Relaxed structures: P42/mnm RuO2(100) on Cmcm ZrSi2(001)

6 cells of RuO2(100) on 3 of ZrSi2(001), with [001] along [310]; the film is strained by +1.6% and −3.4% in the plane and +1.2% along its normal. The learned potential PET-MAD placed the film on the substrate, for up to three pairs of terminations. DFT then relaxed up to 6 Å on each side of the interface, with the rest of the substrate held and the rest of the film rigid, and the same atoms of each slab alone.

The interface (72 O, 36 Ru, 42 Si and 21 Zr atoms), relaxed in r2SCAN+rVV10:
171
Lattice="5.523 7.4057 0 -5.523 7.4057 0 0 0 40.32" pbc="T T F"
Si -3.678 6.881 7.386
Si 0.004 6.881 7.386
Si 3.686 6.881 7.386
Zr 0.001 1.543 7.627
Zr -1.84 8.949 7.627
Zr 1.842 8.949 7.627
Si -1.838 3.62 7.695
Si 1.845 3.62 7.695
Si 0.004 11.026 7.695
Si 0.002 3.703 9.34
Zr -1.84 5.863 9.306
Zr 1.842 5.863 9.306
Si -1.839 11.109 9.34
Si 1.843 11.109 9.34
Zr 0.001 13.268 9.306
Si -3.681 8.134 9.382
Si 0.001 8.134 9.382
Si 3.683 8.134 9.382
Zr 0 1.568 11.222
Si -1.838 3.712 11.239
Si 1.844 3.712 11.239
Si -3.682 6.602 11.198
Si 0.001 6.602 11.198
Si 3.683 6.602 11.198
Zr -1.841 8.974 11.222
Zr 1.841 8.974 11.222
Si 0.003 11.118 11.239
Si 0 3.704 13.034
Zr -1.841 5.84 13.034
Zr 1.841 5.84 13.034
Si -3.682 8.176 13.034
Si 0 8.176 13.034
Si 3.682 8.176 13.034
Si -1.841 11.11 13.034
Si 1.841 11.11 13.034
Zr 0 13.246 13.034
Si -3.681 6.634 14.841
Zr -1.831 8.932 14.847
Zr -0.037 1.536 14.87
Si -1.823 3.683 14.906
Si 1.83 3.699 14.941
Si 0.058 6.603 14.881
Si 3.619 6.667 14.915
Zr 1.87 8.94 14.909
Si -0.007 11.068 14.902
Si 0.026 3.651 16.631
Zr -1.835 5.858 16.6
Zr -0.006 13.26 16.589
Si -3.788 8.141 16.669
Si 0 8.114 16.67
Si -1.785 11.109 16.699
Si 1.957 11.113 16.792
Zr 1.872 5.785 16.935
Si 3.7 7.993 16.888
Zr -1.885 8.874 18.293
Si -3.683 6.359 18.442
Si 0.133 11.183 18.492
Zr 1.898 8.688 18.721
O 0.915 6.658 18.84
Zr 0.046 1.278 19
Si -2.502 4.255 19.115
Si 4.062 6.205 19.104
Si -0.726 6.636 19.229
O -0.957 4.971 19.372
O 3.507 10.057 19.523
O -3.741 7.568 19.658
Si 1.985 3.619 19.787
O -0.371 12.336 19.758
O -2.206 10.053 19.988
Ru 1.966 5.845 20.439
Ru -0.184 3.288 20.591
Ru -3.891 5.485 20.652
Ru 3.546 7.972 20.67
Ru -1.895 7.991 20.792
Ru -0.243 10.443 20.752
O -0.123 1.392 21.258
O 1.588 3.902 21.447
O -2.206 6.195 21.528
O 1.445 11.128 21.506
O -0.258 8.698 21.576
O 3.405 6.316 21.671
O 0.576 6.311 22.001
O -1.343 3.795 22.105
O 2.415 8.728 22.139
O -3.079 8.749 22.205
O -1.232 11.213 22.219
O 0.577 13.706 22.151
Ru -1.063 5.534 22.943
Ru 0.805 7.983 22.99
Ru -4.725 8.059 22.964
Ru -2.879 10.509 23.041
Ru 2.589 10.482 22.97
Ru -1.025 12.981 23.034
O 0.96 2.403 23.823
O -2.707 4.84 23.84
O -0.864 7.283 23.829
O 4.675 7.357 23.836
O 2.829 4.848 23.883
O 0.971 9.755 23.866
O 0.059 4.842 24.34
O -3.646 7.321 24.378
O 1.903 7.298 24.382
O -1.788 9.769 24.399
O 3.722 9.784 24.361
O 0.067 12.245 24.398
Ru -0.162 3.101 25.237
Ru -3.831 5.566 25.242
Ru -1.995 8.022 25.236
Ru 3.532 8.035 25.249
Ru 1.686 5.561 25.253
Ru -0.149 10.492 25.252
O -0.364 1.352 26.125
O 1.476 3.82 26.125
O -2.206 6.289 26.125
O 3.317 6.289 26.125
O -0.364 8.758 26.125
O 1.476 11.226 26.125
O -1.289 3.818 26.617
O 0.552 6.286 26.617
O -3.13 8.755 26.617
O 2.393 8.755 26.617
O -1.289 11.223 26.617
O 0.552 13.692 26.617
Ru -1.064 5.56 27.504
Ru -4.746 8.029 27.504
Ru 0.777 8.029 27.504
Ru -2.905 10.497 27.504
Ru 2.618 10.497 27.504
Ru -1.064 12.966 27.504
O 0.99 2.364 28.372
O -2.692 4.832 28.372
O 2.831 4.832 28.372
O -0.851 7.301 28.372
O 4.672 7.301 28.372
O 0.99 9.769 28.372
O 0.07 4.832 28.901
O -3.612 7.301 28.901
O 1.911 7.301 28.901
O -1.771 9.769 28.901
O 3.752 9.769 28.901
O 0.07 12.238 28.901
Ru -0.136 3.084 29.774
Ru -3.818 5.552 29.774
Ru 1.705 5.552 29.774
Ru -1.977 8.021 29.774
Ru 3.546 8.021 29.774
Ru -0.136 10.49 29.774
O -0.342 1.338 30.643
O 1.499 3.807 30.643
O -2.183 6.275 30.643
O 3.34 6.275 30.643
O -0.342 8.744 30.643
O 1.499 11.212 30.643
O -1.239 3.795 31.201
O 0.602 6.263 31.201
O -3.08 8.732 31.201
O 2.443 8.732 31.201
O -1.239 11.201 31.201
O 0.602 13.669 31.201
Ru -1.121 5.6 32.042
Ru -4.803 8.069 32.042
Ru 0.72 8.069 32.042
Ru -2.962 10.537 32.042
Ru 2.561 10.537 32.042
Ru -1.121 13.006 32.042
O 1.17 2.245 32.974
O -2.512 4.713 32.974
O 3.011 4.713 32.974
O -0.671 7.182 32.974
O 4.852 7.182 32.974
O 1.17 9.65 32.974

The strained slab of P42/mnm RuO2(100) alone (72 O and 36 Ru atoms), relaxed in r2SCAN+rVV10:
108
Lattice="5.523 7.4057 0 -5.523 7.4057 0 0 0 26.88" pbc="T T F"
O -1.6 2.192 6.824
O 0.241 4.661 6.824
O -3.441 7.129 6.824
O 2.082 7.129 6.824
O -1.6 9.598 6.824
O 0.241 12.067 6.824
Ru -0.245 3.109 7.777
Ru -3.927 5.577 7.777
Ru 1.596 5.577 7.777
Ru -2.086 8.046 7.777
Ru 3.437 8.046 7.777
Ru -0.245 10.514 7.777
O -0.351 1.309 8.622
O 1.49 3.778 8.622
O -2.192 6.246 8.622
O 3.331 6.246 8.622
O -0.351 8.715 8.622
O 1.49 11.183 8.622
O -1.308 3.784 9.182
O 0.533 6.252 9.182
O -3.149 8.721 9.182
O 2.374 8.721 9.182
O -1.308 11.189 9.182
O 0.533 13.658 9.182
Ru -1.104 5.532 10.045
Ru -4.786 8 10.045
Ru 0.737 8 10.046
Ru -2.945 10.469 10.046
Ru 2.578 10.469 10.045
Ru -1.104 12.937 10.045
O 0.932 2.349 10.913
O -2.75 4.817 10.913
O 2.773 4.817 10.913
O -0.909 7.286 10.913
O 4.614 7.286 10.913
O 0.932 9.754 10.913
O 0.01 4.819 11.443
O -3.672 7.288 11.443
O 1.852 7.287 11.443
O -1.83 9.756 11.443
O 3.692 9.756 11.443
O 0.011 12.225 11.443
Ru -0.201 3.075 12.316
Ru -3.884 5.544 12.316
Ru 1.64 5.544 12.316
Ru -2.042 8.013 12.316
Ru 3.481 8.013 12.316
Ru -0.201 10.481 12.316
O -0.409 1.332 13.192
O 1.432 3.8 13.192
O -2.25 6.269 13.192
O 3.273 6.269 13.192
O -0.409 8.738 13.192
O 1.432 11.206 13.192
O -1.333 3.798 13.684
O 0.508 6.266 13.684
O -3.174 8.735 13.684
O 2.349 8.735 13.684
O -1.333 11.203 13.684
O 0.508 13.672 13.684
Ru -1.108 5.54 14.571
Ru -4.79 8.009 14.571
Ru 0.733 8.009 14.571
Ru -2.949 10.477 14.571
Ru 2.574 10.477 14.571
Ru -1.108 12.946 14.571
O 0.946 2.344 15.439
O -2.736 4.812 15.439
O 2.787 4.812 15.439
O -0.895 7.281 15.439
O 4.628 7.281 15.439
O 0.946 9.749 15.439
O 0.026 4.812 15.968
O -3.656 7.281 15.968
O 1.867 7.281 15.968
O -1.815 9.749 15.968
O 3.708 9.749 15.968
O 0.026 12.218 15.968
Ru -0.181 3.064 16.841
Ru -3.863 5.532 16.841
Ru 1.66 5.532 16.841
Ru -2.022 8.001 16.841
Ru 3.501 8.001 16.841
Ru -0.181 10.47 16.841
O -0.386 1.318 17.71
O 1.455 3.787 17.71
O -2.227 6.255 17.71
O 3.296 6.255 17.71
O -0.386 8.724 17.71
O 1.455 11.192 17.71
O -1.283 3.775 18.268
O 0.558 6.244 18.268
O -3.124 8.712 18.268
O 2.399 8.712 18.268
O -1.283 11.181 18.268
O 0.558 13.649 18.268
Ru -1.165 5.58 19.109
Ru -4.847 8.049 19.109
Ru 0.676 8.049 19.109
Ru -3.006 10.517 19.109
Ru 2.517 10.517 19.109
Ru -1.165 12.986 19.109
O 1.126 2.225 20.041
O -2.556 4.693 20.041
O 2.967 4.693 20.041
O -0.715 7.162 20.041
O 4.808 7.162 20.041
O 1.126 9.631 20.041
